Relaxed structures: Cmcm ZrSi2(010) on P63/mmc MoTe2(0001)

5 cells of ZrSi2(010) on 6 of MoTe2(0001), with [001] along [11-20]; the film is strained by +0.1% and −3.2% in the plane and +1.4% along its normal. The learned potential PET-MAD placed the film on the substrate, for up to three pairs of terminations. DFT then relaxed up to 6 Å on each side of the interface, with the rest of the substrate held and the rest of the film rigid, and the same atoms of each slab alone.

The strained slab of Cmcm ZrSi2(010) alone (40 Si and 20 Zr atoms), relaxed in r2SCAN+rVV10:
60
Lattice="3.5458 0 0 0 18.4246 0 0 0 25.92" pbc="T T F"
Zr 1.817 0.841 6.601
Zr 1.817 4.525 6.601
Zr 1.817 8.21 6.601
Zr 1.817 11.895 6.601
Zr 1.817 15.58 6.601
Si 0.044 2.683 7.047
Si 0.044 6.367 7.045
Si 0.044 10.053 7.046
Si 0.044 13.738 7.045
Si 0.044 17.423 7.046
Si 1.817 2.683 8.707
Si 1.817 6.368 8.707
Si 1.817 10.053 8.707
Si 1.817 13.738 8.706
Si 1.817 17.423 8.707
Zr 0.044 0.841 9.614
Zr 0.044 4.526 9.614
Zr 0.044 8.211 9.614
Zr 0.044 11.896 9.614
Zr 0.044 15.581 9.614
Si 0.045 2.684 11.747
Si 0.045 6.369 11.747
Si 0.045 10.054 11.747
Si 0.045 13.739 11.747
Si 0.045 17.424 11.747
Si 1.818 0.841 11.774
Si 1.818 4.526 11.774
Si 1.818 8.211 11.774
Si 1.818 11.896 11.774
Si 1.818 15.581 11.774
Zr 1.817 2.684 13.916
Zr 1.817 6.369 13.916
Zr 1.817 10.053 13.916
Zr 1.817 13.738 13.916
Zr 1.817 17.423 13.916
Si 0.044 0.841 14.733
Si 0.044 4.526 14.733
Si 0.044 8.211 14.733
Si 0.044 11.896 14.733
Si 0.044 15.581 14.733
Si 1.816 0.838 16.31
Si 1.816 4.523 16.31
Si 1.816 8.208 16.31
Si 1.816 11.893 16.31
Si 1.816 15.578 16.31
Zr 0.044 2.68 17.057
Zr 0.044 6.365 17.057
Zr 0.044 10.05 17.057
Zr 0.044 13.734 17.057
Zr 0.044 17.419 17.057
Si 0.045 0.842 19.244
Si 0.045 4.527 19.244
Si 0.045 8.212 19.244
Si 0.045 11.897 19.244
Si 0.045 15.582 19.244
Si 1.814 2.679 19.265
Si 1.814 6.363 19.265
Si 1.814 10.048 19.265
Si 1.814 13.733 19.265
Si 1.814 17.418 19.265

The interface (24 Mo, 40 Si, 48 Te and 20 Zr atoms), relaxed in r2SCAN+rVV10:
132
Lattice="3.5458 0 0 0 18.4246 0 0 0 53.76" pbc="T T F"
Te 1.768 1.024 6.595
Te 3.541 4.094 6.595
Te 1.768 7.165 6.595
Te 3.541 10.236 6.595
Te 1.768 13.307 6.595
Te 3.541 16.378 6.595
Mo 3.539 2.048 8.384
Mo 1.766 5.119 8.384
Mo 3.539 8.19 8.384
Mo 1.766 11.26 8.384
Mo 3.539 14.331 8.384
Mo 1.766 17.402 8.384
Te 1.767 1.024 10.178
Te 3.54 4.094 10.178
Te 1.767 7.165 10.178
Te 3.54 10.236 10.178
Te 1.767 13.307 10.178
Te 3.54 16.377 10.178
Te 0 2.047 13.656
Te 1.773 5.118 13.656
Te 0 8.189 13.656
Te 1.773 11.259 13.656
Te 0 14.33 13.656
Te 1.773 17.401 13.656
Mo 1.773 1.024 15.451
Mo 0 4.094 15.451
Mo 1.773 7.165 15.451
Mo 0 10.236 15.451
Mo 1.773 13.307 15.451
Mo 0 16.377 15.451
Te 0 2.047 17.247
Te 1.773 5.118 17.247
Te 0 8.189 17.247
Te 1.773 11.259 17.247
Te 0 14.33 17.247
Te 1.773 17.401 17.247
Te 1.773 1.024 20.776
Te 0 4.094 20.776
Te 1.773 7.165 20.776
Te 0 10.236 20.776
Te 1.773 13.307 20.776
Te 0 16.377 20.776
Mo 0 2.047 22.571
Mo 1.773 5.118 22.571
Mo 0 8.189 22.571
Mo 1.773 11.259 22.571
Mo 0 14.33 22.571
Mo 1.773 17.401 22.571
Te 1.773 1.024 24.366
Te 0 4.094 24.366
Te 1.773 7.165 24.366
Te 0 10.236 24.366
Te 1.773 13.307 24.366
Te 0 16.377 24.366
Te 0.024 2.085 27.839
Te 1.796 5.191 27.819
Te 1.794 17.38 27.792
Te 1.796 11.187 27.9
Te 0.024 14.331 27.862
Te 0.021 8.191 27.984
Mo 1.797 0.964 29.593
Mo 0.024 4.198 29.609
Mo 1.798 13.245 29.625
Mo 0.022 16.442 29.639
Mo 1.794 7.108 29.744
Mo 0.024 10.264 29.759
Te 0.025 2.097 31.285
Te 0.025 14.313 31.337
Te 1.797 5.056 31.509
Te 1.799 11.304 31.542
Te 1.795 17.433 31.474
Te 0.02 8.158 31.565
Si 0.044 2.469 33.86
Si 0.044 13.63 33.878
Si 0.045 6.218 34.152
Si 0.045 9.89 34.362
Si 0.045 17.241 34.389
Zr 1.817 4.352 34.67
Zr 1.817 11.77 34.68
Zr 1.818 0.67 34.825
Zr 1.819 8.041 34.825
Zr 1.818 15.396 34.84
Si 1.819 2.527 36.876
Si 0.046 4.351 36.89
Si 1.819 6.18 36.884
Si 0.046 8.039 36.947
Si 1.819 9.898 36.891
Si 0.046 11.739 36.899
Si 1.819 13.568 36.887
Si 1.819 17.262 36.928
Si 0.046 0.675 36.953
Si 0.046 15.417 36.958
Zr 0.047 2.518 39.078
Zr 0.047 6.202 39.078
Zr 0.047 9.887 39.078
Zr 0.047 13.572 39.078
Zr 0.047 17.257 39.078
Si 1.819 0.675 39.894
Si 1.819 4.36 39.894
Si 1.819 8.045 39.894
Si 1.819 11.73 39.894
Si 1.819 15.415 39.894
Si 0.047 0.675 41.454
Si 0.047 4.36 41.454
Si 0.047 8.045 41.454
Si 0.047 11.73 41.454
Si 0.047 15.415 41.454
Zr 1.82 2.518 42.271
Zr 1.82 6.203 42.271
Zr 1.82 9.888 42.271
Zr 1.82 13.572 42.271
Zr 1.82 17.257 42.271
Si 1.82 0.675 44.408
Si 0.047 2.518 44.444
Si 1.82 4.36 44.408
Si 0.047 6.203 44.444
Si 1.82 8.045 44.408
Si 0.047 9.888 44.444
Si 1.82 11.73 44.408
Si 0.047 13.572 44.444
Si 1.82 15.415 44.408
Si 0.047 17.257 44.444
Zr 0.045 0.673 46.546
Zr 0.045 4.358 46.546
Zr 0.045 8.043 46.546
Zr 0.045 11.728 46.546
Zr 0.045 15.413 46.546
Si 1.818 2.515 47.194
Si 1.818 6.2 47.194
Si 1.818 9.885 47.194
Si 1.818 13.57 47.194
Si 1.818 17.255 47.194

The strained slab of Cmcm ZrSi2(010) alone (40 Si and 20 Zr atoms), relaxed in r2SCAN+rVV10:
60
Lattice="3.5458 0 0 0 18.4246 0 0 0 26.88" pbc="T T F"
Si 0.061 2.526 6.917
Si 0.061 6.211 6.917
Si 0.061 9.896 6.917
Si 0.061 13.58 6.917
Si 0.061 17.265 6.917
Zr 1.834 0.683 7.543
Zr 1.834 4.368 7.543
Zr 1.834 8.053 7.543
Zr 1.834 11.738 7.543
Zr 1.834 15.423 7.543
Si 0.062 0.683 9.702
Si 1.835 2.526 9.675
Si 0.062 4.368 9.702
Si 1.835 6.21 9.675
Si 0.062 8.053 9.702
Si 1.835 9.895 9.675
Si 0.062 11.738 9.702
Si 1.835 13.58 9.675
Si 0.062 15.423 9.702
Si 1.835 17.265 9.675
Zr 0.064 2.526 11.843
Zr 0.064 6.211 11.843
Zr 0.064 9.896 11.843
Zr 0.064 13.581 11.843
Zr 0.064 17.266 11.843
Si 1.836 0.684 12.66
Si 1.836 4.369 12.66
Si 1.836 8.054 12.66
Si 1.836 11.739 12.66
Si 1.836 15.424 12.66
Si 0.064 0.684 14.219
Si 0.064 4.369 14.219
Si 0.064 8.054 14.219
Si 0.064 11.739 14.219
Si 0.064 15.424 14.219
Zr 1.837 2.526 15.036
Zr 1.837 6.211 15.036
Zr 1.837 9.896 15.036
Zr 1.837 13.581 15.036
Zr 1.837 17.266 15.036
Si 1.836 0.684 17.173
Si 0.064 2.526 17.209
Si 1.836 4.369 17.173
Si 0.064 6.211 17.209
Si 1.836 8.054 17.173
Si 0.064 9.896 17.209
Si 1.836 11.739 17.173
Si 0.064 13.581 17.209
Si 1.836 15.424 17.173
Si 0.064 17.266 17.209
Zr 0.062 0.682 19.311
Zr 0.062 4.367 19.311
Zr 0.062 8.052 19.311
Zr 0.062 11.737 19.311
Zr 0.062 15.422 19.311
Si 1.835 2.524 19.96
Si 1.835 6.209 19.96
Si 1.835 9.894 19.96
Si 1.835 13.579 19.96
Si 1.835 17.263 19.96

The interface (24 Mo, 40 Si, 48 Te and 20 Zr atoms), relaxed in r2SCAN+rVV10:
132
Lattice="3.5458 0 0 0 18.4246 0 0 0 53.76" pbc="T T F"
Te 1.768 1.024 6.504
Te 3.541 4.094 6.504
Te 1.768 7.165 6.504
Te 3.541 10.236 6.504
Te 1.768 13.307 6.504
Te 3.541 16.378 6.504
Mo 3.539 2.048 8.294
Mo 1.766 5.119 8.294
Mo 3.539 8.19 8.294
Mo 1.766 11.26 8.294
Mo 3.539 14.331 8.294
Mo 1.766 17.402 8.294
Te 1.767 1.024 10.087
Te 3.54 4.094 10.087
Te 1.767 7.165 10.087
Te 3.54 10.236 10.087
Te 1.767 13.307 10.087
Te 3.54 16.377 10.087
Te 0 2.047 13.565
Te 1.773 5.118 13.565
Te 0 8.189 13.565
Te 1.773 11.259 13.565
Te 0 14.33 13.565
Te 1.773 17.401 13.565
Mo 1.773 1.024 15.361
Mo 0 4.094 15.361
Mo 1.773 7.165 15.361
Mo 0 10.236 15.361
Mo 1.773 13.307 15.361
Mo 0 16.377 15.361
Te 0 2.047 17.156
Te 1.773 5.118 17.156
Te 0 8.189 17.156
Te 1.773 11.259 17.156
Te 0 14.33 17.156
Te 1.773 17.401 17.156
Te 1.773 1.024 20.685
Te 0 4.094 20.685
Te 1.773 7.165 20.685
Te 0 10.236 20.685
Te 1.773 13.307 20.685
Te 0 16.377 20.685
Mo 0 2.047 22.48
Mo 1.773 5.118 22.48
Mo 0 8.189 22.48
Mo 1.773 11.259 22.48
Mo 0 14.33 22.48
Mo 1.773 17.401 22.48
Te 1.773 1.024 24.276
Te 0 4.094 24.276
Te 1.773 7.165 24.276
Te 0 10.236 24.276
Te 1.773 13.307 24.276
Te 0 16.377 24.276
Te 0 2.039 27.707
Te 1.778 5.135 27.686
Te 3.544 8.222 27.718
Te 1.77 11.289 27.774
Te 0.002 14.334 27.805
Te 1.763 17.384 27.77
Mo 1.772 1.038 29.515
Mo 0.007 4.105 29.474
Mo 1.77 7.172 29.493
Mo 3.543 10.24 29.549
Mo 1.776 13.311 29.601
Mo 3.535 16.39 29.585
Te 0.001 2.087 31.293
Te 1.778 5.119 31.274
Te 0.001 8.161 31.306
Te 1.768 11.23 31.363
Te 0.001 14.341 31.393
Te 1.764 17.453 31.356
Si 0.876 1.556 34.724
Si 2.622 3.418 34.68
Si 0.835 5.235 34.714
Si 2.575 7.044 34.675
Si 0.881 8.918 34.711
Si 2.716 10.727 34.688
Si 0.853 12.605 34.727
Si 2.55 14.457 34.681
Si 0.836 16.291 34.73
Si 2.677 18.171 34.682
Zr 0.84 7.085 36.948
Zr 0.886 10.774 36.942
Zr 0.828 14.448 36.936
Zr 0.872 18.123 36.943
Zr 0.854 3.384 36.953
Si 2.62 5.235 37.65
Si 2.636 1.541 37.653
Si 2.634 8.93 37.655
Si 2.63 12.612 37.659
Si 2.624 16.285 37.657
Si 0.856 1.551 39.241
Si 0.856 5.236 39.241
Si 0.856 8.921 39.241
Si 0.856 12.605 39.241
Si 0.856 16.29 39.241
Zr 2.629 3.393 40.058
Zr 2.629 7.078 40.058
Zr 2.629 10.763 40.058
Zr 2.629 14.448 40.058
Zr 2.629 18.133 40.058
Si 2.63 1.551 42.202
Si 0.856 3.393 42.228
Si 2.63 5.236 42.202
Si 0.856 7.078 42.228
Si 2.63 8.921 42.202
Si 0.856 10.763 42.228
Si 2.63 12.606 42.202
Si 0.856 14.448 42.228
Si 2.63 16.291 42.202
Si 0.856 18.133 42.228
Zr 0.855 1.549 44.342
Zr 0.855 5.234 44.342
Zr 0.855 8.918 44.342
Zr 0.855 12.603 44.342
Zr 0.855 16.288 44.342
Si 2.628 3.392 45.275
Si 2.628 7.076 45.275
Si 2.628 10.761 45.275
Si 2.628 14.446 45.275
Si 2.628 18.131 45.275
Si 0.854 3.39 46.985
Si 0.854 7.075 46.985
Si 0.854 10.759 46.985
Si 0.854 14.444 46.985
Si 0.854 18.129 46.985
Zr 2.625 1.549 47.319
Zr 2.625 5.234 47.319
Zr 2.625 8.919 47.319
Zr 2.625 12.604 47.319
Zr 2.625 16.288 47.319

The strained slab of Cmcm ZrSi2(010) alone (40 Si and 20 Zr atoms), relaxed in r2SCAN+rVV10:
60
Lattice="3.5458 0 0 0 18.4246 0 0 0 25.92" pbc="T T F"
Si 0.858 1.551 6.645
Si 2.631 3.393 6.623
Si 0.858 5.236 6.645
Si 2.631 7.078 6.623
Si 0.858 8.92 6.645
Si 2.631 10.763 6.623
Si 0.858 12.605 6.645
Si 2.631 14.448 6.623
Si 0.858 16.29 6.645
Si 2.631 18.133 6.623
Zr 0.858 3.393 8.902
Zr 0.858 7.078 8.902
Zr 0.858 10.763 8.902
Zr 0.858 14.448 8.902
Zr 0.858 18.133 8.902
Si 2.631 1.551 9.595
Si 2.631 5.236 9.595
Si 2.631 8.921 9.595
Si 2.631 12.605 9.595
Si 2.631 16.29 9.595
Si 0.858 1.551 11.188
Si 0.858 5.236 11.188
Si 0.858 8.921 11.188
Si 0.858 12.605 11.188
Si 0.858 16.29 11.188
Zr 2.631 3.393 12.005
Zr 2.631 7.078 12.005
Zr 2.631 10.763 12.005
Zr 2.631 14.448 12.005
Zr 2.631 18.133 12.005
Si 2.631 1.551 14.149
Si 2.631 5.236 14.149
Si 2.631 8.921 14.149
Si 2.631 12.606 14.149
Si 2.631 16.291 14.149
Si 0.858 3.393 14.175
Si 0.858 7.078 14.175
Si 0.858 10.763 14.175
Si 0.858 14.448 14.175
Si 0.858 18.133 14.175
Zr 0.857 1.549 16.289
Zr 0.857 5.234 16.289
Zr 0.857 8.918 16.289
Zr 0.857 12.603 16.289
Zr 0.857 16.288 16.289
Si 2.63 3.392 17.222
Si 2.63 7.076 17.222
Si 2.63 10.761 17.222
Si 2.63 14.446 17.222
Si 2.63 18.131 17.222
Si 0.855 3.39 18.932
Si 0.855 7.075 18.932
Si 0.855 10.759 18.932
Si 0.855 14.444 18.932
Si 0.855 18.129 18.932
Zr 2.627 1.549 19.266
Zr 2.627 5.234 19.266
Zr 2.627 8.919 19.266
Zr 2.627 12.604 19.266
Zr 2.627 16.288 19.266
